Relaxed structures: R-3m Sb2Te3(0001) on Ibam SiS2(100)

7 cells of Sb2Te3(0001) on 2 of SiS2(100), with [5-4-10] along [01-1]; the film is strained by −2.5% and −3.2% in the plane and +3.0% along its normal. The learned potential PET-MAD placed the film on the substrate, for up to three pairs of terminations. DFT then relaxed up to 6 Å on each side of the interface, with the rest of the substrate held and the rest of the film rigid, and the same atoms of each slab alone.

The strained slab of R-3m Sb2Te3(0001) alone (42 Sb and 63 Te atoms), relaxed in r2SCAN+rVV10:
105
Lattice="5.5245 9.4937 0 -5.5245 9.4937 0 0 0 43.2" pbc="T T F"
Te 1.435 4.757 7.141
Te -1.721 7.47 7.141
Te 2.225 8.826 7.141
Te -4.878 10.182 7.141
Te -0.932 11.539 7.141
Te 3.014 12.895 7.141
Te -0.143 15.607 7.141
Sb -0.924 5.207 8.888
Sb 3.022 6.563 8.888
Sb -4.081 7.919 8.888
Sb -0.134 9.275 8.888
Sb 3.812 10.631 8.888
Sb -3.291 11.988 8.888
Sb 0.655 13.344 8.888
Te -0.132 2.943 10.918
Te -3.289 5.655 10.918
Te 0.657 7.011 10.918
Te 4.603 8.368 10.918
Te -2.5 9.724 10.918
Te 1.446 11.08 10.918
Te -1.711 13.793 10.918
Sb 1.459 4.743 12.942
Sb -1.698 7.455 12.942
Sb 2.248 8.812 12.942
Sb -4.855 10.168 12.942
Sb -0.909 11.524 12.942
Sb 3.037 12.88 12.942
Sb -0.12 15.593 12.942
Te -0.909 5.192 14.696
Te 3.037 6.548 14.696
Te -4.066 7.904 14.696
Te -0.12 9.261 14.696
Te 3.826 10.617 14.696
Te -3.277 11.973 14.696
Te 0.669 13.329 14.696
Te -0.13 2.942 17.812
Te -3.287 5.654 17.812
Te 0.659 7.01 17.812
Te 4.605 8.367 17.812
Te -2.498 9.723 17.812
Te 1.448 11.079 17.812
Te -1.708 13.791 17.812
Sb 1.454 4.746 19.563
Sb -1.703 7.459 19.563
Sb 2.243 8.815 19.563
Sb -4.86 10.171 19.563
Sb -0.914 11.527 19.563
Sb 3.032 12.884 19.563
Sb -0.125 15.596 19.563
Te -0.914 5.197 21.598
Te 3.032 6.553 21.598
Te -4.071 7.909 21.598
Te -0.125 9.266 21.598
Te 3.821 10.622 21.598
Te -3.282 11.978 21.598
Te 0.664 13.334 21.598
Sb -0.12 2.935 23.633
Sb -3.277 5.647 23.633
Sb 0.67 7.003 23.633
Sb 4.616 8.36 23.633
Sb -2.487 9.716 23.633
Sb 1.459 11.072 23.633
Sb -1.698 13.785 23.633
Te 1.458 4.74 25.388
Te -1.698 7.452 25.388
Te 2.248 8.809 25.388
Te -4.855 10.165 25.388
Te -0.909 11.521 25.388
Te 3.037 12.877 25.388
Te -0.12 15.59 25.388
Te -0.919 5.202 28.503
Te 3.027 6.558 28.503
Te -4.076 7.914 28.503
Te -0.13 9.271 28.503
Te 3.816 10.627 28.503
Te -3.287 11.983 28.503
Te 0.659 13.339 28.503
Sb -0.125 2.938 30.254
Sb -3.282 5.65 30.254
Sb 0.664 7.007 30.254
Sb 4.61 8.363 30.254
Sb -2.493 9.719 30.254
Sb 1.454 11.075 30.254
Sb -1.703 13.788 30.254
Te 1.459 4.745 32.282
Te -1.698 7.457 32.282
Te 2.248 8.813 32.282
Te -4.855 10.17 32.282
Te -0.908 11.526 32.282
Te 3.038 12.882 32.282
Te -0.119 15.595 32.282
Sb -0.898 5.194 34.313
Sb 3.048 6.55 34.313
Sb -4.055 7.906 34.313
Sb -0.109 9.263 34.313
Sb 3.837 10.619 34.313
Sb -3.266 11.975 34.313
Sb 0.68 13.331 34.313
Te -0.108 2.927 36.059
Te -3.264 5.639 36.059
Te 0.682 6.995 36.059
Te 4.628 8.351 36.059
Te -2.475 9.708 36.059
Te 1.471 11.064 36.059
Te -1.686 13.777 36.059
